Relaxed structures: Fm-3m SrF2(110) on Pnma SrZrO3(001)

2 cells of SrF2(110) on 1 of SrZrO3(001), with [001] along [100]; the film is strained by +0.9% and +0.5% in the plane and −0.5% along its normal. The learned potential PET-MAD placed the film on the substrate, for up to three pairs of terminations. DFT then relaxed up to 6 Å on each side of the interface, with the rest of the substrate held and the rest of the film rigid, and the same atoms of each slab alone.

The interface (36 F, 42 O, 32 Sr and 14 Zr atoms), relaxed in r2SCAN+rVV10:
124
Lattice="5.8258 0 0 0 8.203 0 0 0 51.2" pbc="T T F"
O 1.919 0.054 6.739
O 1.92 4.051 6.738
O 5.608 6.154 7.242
Sr 3.055 6.155 7.451
Sr 3.083 2.054 7.613
O 5.647 2.052 7.687
Zr 0.242 4.15 7.681
Zr 0.242 8.158 7.681
O 4.127 4.293 8.834
O 4.128 8.012 8.835
O 1.122 4.355 9.435
O 1.123 7.947 9.433
O 2.739 2.052 10.106
Zr 2.95 0.008 10.506
Zr 2.95 4.094 10.507
Sr 5.63 6.154 10.54
Sr 0.183 2.052 10.567
O 3.033 6.153 10.916
O 4.588 0.313 11.759
O 4.588 3.789 11.759
O 1.675 0.313 12.195
O 1.675 3.789 12.195
O 0.107 6.152 13.002
Zr 0 0 13.422
Sr 3.091 2.051 13.387
Zr 0 4.102 13.422
Sr 2.735 6.152 13.458
O 5.718 2.051 13.843
O 4.151 4.414 14.65
O 4.151 7.89 14.65
O 1.238 4.414 15.086
O 1.238 7.89 15.086
O 2.806 2.051 15.893
Zr 2.913 0 16.313
Sr 0.178 2.051 16.349
Zr 2.913 4.102 16.313
Sr 5.648 6.152 16.277
O 3.02 6.152 16.734
O 4.588 0.313 17.541
O 4.588 3.789 17.541
O 1.675 0.313 17.977
O 1.675 3.789 17.977
O 0.107 6.152 18.784
Zr 0 0 19.204
Sr 3.091 2.051 19.169
Zr 0 4.102 19.204
Sr 2.735 6.152 19.24
O 5.718 2.051 19.625
O 4.151 4.414 20.431
O 4.151 7.89 20.431
O 1.257 4.406 20.879
O 1.262 7.907 20.874
O 2.799 2.051 21.692
Sr 0.23 1.981 22.049
Sr 5.632 6.173 22.015
Zr 2.929 0.006 22.142
Zr 2.884 4.104 22.126
O 3.061 6.147 22.546
O 4.76 3.823 23.08
O 4.761 0.205 23.161
O 1.8 0.251 23.855
O 1.821 3.874 23.908
O 0.178 6.116 24.648
Zr 5.673 4.049 24.762
Zr 5.74 0.018 24.917
Sr 2.751 6.239 25.09
O 0.168 2.078 25.309
Sr 2.744 2.01 25.473
O 4.101 4.253 25.992
O 4.056 8.145 25.963
F 0.994 7.805 26.775
F 3.136 2.134 28.08
Sr 4.745 0.203 28.224
Sr 4.553 4.083 28.313
F 0.166 2.232 28.543
F 3.59 6.267 28.511
F 0.393 4.488 30.143
Sr 1.837 2.151 30.213
F 0.456 8.187 30.225
F 3.347 0.215 30.329
Sr 2.014 6.322 30.349
F 3.247 4.157 30.372
Sr 4.853 0.159 32.299
F 0.461 2.213 32.255
F 3.395 2.193 32.324
Sr 4.852 4.25 32.293
F 0.496 6.299 32.34
F 3.432 6.305 32.313
F 0.493 0.151 34.327
F 3.395 0.153 34.327
Sr 1.945 2.203 34.327
F 0.493 4.253 34.327
F 3.395 4.255 34.327
Sr 1.945 6.305 34.327
Sr 4.857 0.152 36.358
F 0.482 2.204 36.357
F 3.406 2.202 36.358
Sr 4.857 4.254 36.358
F 0.482 6.306 36.357
F 3.406 6.304 36.358
F 0.493 0.151 38.388
F 3.395 0.153 38.388
Sr 1.945 2.203 38.388
F 0.493 4.253 38.388
F 3.395 4.255 38.388
Sr 1.945 6.305 38.388
Sr 4.858 0.153 40.396
F 0.489 2.202 40.433
F 3.404 2.202 40.433
Sr 4.858 4.255 40.396
F 0.489 6.303 40.433
F 3.404 6.303 40.433
F 0.496 0.15 42.421
F 3.39 0.15 42.422
F 0.496 4.251 42.421
F 3.39 4.252 42.422
Sr 1.944 2.2 42.513
Sr 1.944 6.302 42.513
Sr 4.857 0.148 44.316
Sr 4.857 4.249 44.316
F 0.388 2.199 44.448
F 3.504 2.199 44.45
F 0.388 6.301 44.448
F 3.504 6.3 44.45

The strained slab of Fm-3m SrF2(110) alone (36 F and 18 Sr atoms), relaxed in r2SCAN+rVV10:
54
Lattice="5.8258 0 0 0 8.203 0 0 0 30.24" pbc="T T F"
F 0.369 2.203 7.028
F 3.484 2.202 7.029
F 0.369 6.305 7.028
F 3.484 6.304 7.029
Sr 4.839 0.152 7.163
Sr 4.839 4.253 7.163
Sr 1.926 2.205 8.963
Sr 1.926 6.306 8.963
F 0.48 0.153 9.055
F 3.373 0.154 9.056
F 0.48 4.255 9.055
F 3.373 4.255 9.056
F 0.468 2.205 11.048
F 3.385 2.205 11.047
F 0.468 6.307 11.048
F 3.385 6.307 11.047
Sr 4.839 0.155 11.081
Sr 4.839 4.257 11.081
F 0.475 0.155 13.09
F 3.377 0.157 13.09
Sr 1.926 2.206 13.09
F 0.475 4.256 13.09
F 3.377 4.258 13.09
Sr 1.926 6.308 13.09
Sr 4.839 0.156 15.12
F 0.464 2.207 15.12
F 3.388 2.205 15.12
Sr 4.839 4.257 15.12
F 0.464 6.309 15.12
F 3.388 6.307 15.12
F 0.475 0.155 17.151
F 3.377 0.157 17.15
Sr 1.926 2.206 17.151
F 0.475 4.256 17.151
F 3.377 4.258 17.15
Sr 1.926 6.308 17.151
Sr 4.839 0.157 19.159
F 0.471 2.205 19.195
F 3.386 2.205 19.196
Sr 4.839 4.258 19.159
F 0.471 6.307 19.195
F 3.386 6.307 19.196
F 0.478 0.153 21.184
F 3.371 0.154 21.184
F 0.478 4.254 21.184
F 3.371 4.255 21.184
Sr 1.925 2.204 21.275
Sr 1.925 6.305 21.275
Sr 4.838 0.151 23.079
Sr 4.838 4.253 23.079
F 0.369 2.203 23.211
F 3.485 2.202 23.212
F 0.369 6.304 23.211
F 3.485 6.304 23.212

The interface (36 F, 42 O, 32 Sr and 14 Zr atoms), relaxed in r2SCAN+rVV10:
124
Lattice="5.8258 0 0 0 8.203 0 0 0 51.2" pbc="T T F"
O 3.853 0.058 6.667
O 1.856 3.995 6.79
O 0.119 6.17 7.342
Sr 2.794 6.202 7.624
Sr 2.951 2.092 7.716
Zr 5.497 8.143 7.691
Zr 0.204 4.144 7.78
O 5.69 2.047 7.904
O 4.084 4.371 8.866
O 1.447 8.005 9.13
O 4.395 7.757 9.256
O 1.12 4.295 9.526
O 2.854 2.05 10.221
Sr 0.147 2.05 10.615
Zr 2.958 4.105 10.607
Sr 5.743 6.191 10.621
Zr 2.89 8.201 10.62
O 2.907 6.142 11.042
O 4.588 0.313 11.851
O 4.588 3.789 11.851
O 1.675 0.313 12.288
O 1.675 3.789 12.288
O 0.107 6.152 13.095
Zr 0 0 13.515
Sr 3.091 2.051 13.479
Zr 0 4.102 13.515
Sr 2.735 6.152 13.551
O 5.718 2.051 13.936
O 4.151 4.414 14.742
O 4.151 7.89 14.742
O 1.238 4.414 15.179
O 1.238 7.89 15.179
O 2.806 2.051 15.986
Zr 2.913 0 16.406
Sr 0.178 2.051 16.442
Zr 2.913 4.102 16.406
Sr 5.648 6.152 16.37
O 3.02 6.152 16.826
O 4.588 0.313 17.633
O 4.588 3.789 17.633
O 1.675 0.313 18.07
O 1.675 3.789 18.07
O 0.107 6.152 18.877
Zr 0 0 19.297
Sr 3.091 2.051 19.261
Zr 0 4.102 19.297
Sr 2.735 6.152 19.333
O 5.718 2.051 19.718
O 4.151 4.414 20.524
O 4.151 7.89 20.524
O 1.282 7.819 20.875
O 1.221 4.405 20.974
O 2.833 2.06 21.793
Zr 2.918 8.188 22.145
Sr 0.088 2.107 22.237
Zr 2.884 4.111 22.191
Sr 5.678 6.123 22.216
O 3.006 6.16 22.59
O 4.593 3.862 23.402
O 1.356 0.319 23.499
O 4.32 0.316 23.666
O 1.638 3.905 23.882
O 5.595 6.214 24.829
Zr 0.219 0.035 25.037
Sr 2.974 2.027 24.997
Sr 2.852 5.982 25.086
Zr 5.646 4.077 25.186
O 5.789 2.025 25.389
O 3.928 4.061 26.145
O 1.892 8.036 26.155
F 1.177 4.707 26.711
F 4.076 1.819 28.284
Sr 2.79 3.894 28.312
Sr 2.556 0.027 28.443
F 3.744 6.138 28.519
F 1.304 2.026 28.587
Sr 5.469 1.976 30.289
F 1.099 4.242 30.259
F 1.016 7.962 30.299
F 4.034 3.966 30.436
Sr 5.293 6.067 30.44
F 3.997 8.173 30.486
F 1.014 1.979 32.347
F 3.905 1.986 32.412
Sr 2.448 4.023 32.377
F 0.977 6.085 32.427
F 3.87 6.07 32.409
Sr 2.453 8.139 32.407
Sr 5.356 1.981 34.42
F 0.981 4.032 34.419
F 3.905 4.03 34.419
Sr 5.356 6.082 34.42
F 0.981 8.134 34.419
F 3.905 8.132 34.419
F 0.992 1.98 36.45
F 3.893 1.981 36.45
Sr 2.443 4.031 36.45
F 0.992 6.081 36.45
F 3.893 6.083 36.45
Sr 2.443 8.133 36.45
Sr 5.356 1.981 38.48
F 0.981 4.032 38.48
F 3.905 4.03 38.48
Sr 5.356 6.082 38.48
F 0.981 8.134 38.48
F 3.905 8.132 38.48
F 0.99 1.979 40.526
F 3.9 1.979 40.525
Sr 2.443 4.032 40.488
F 0.99 6.081 40.526
F 3.9 6.081 40.525
Sr 2.443 8.134 40.488
F 0.975 4.029 42.514
F 3.908 4.029 42.514
F 0.975 8.131 42.514
F 3.908 8.13 42.514
Sr 5.355 1.978 42.605
Sr 5.355 6.079 42.605
Sr 2.442 4.027 44.408
Sr 2.442 8.128 44.408
F 1.089 1.976 44.542
F 3.799 1.977 44.541
F 1.089 6.078 44.542
F 3.799 6.078 44.541
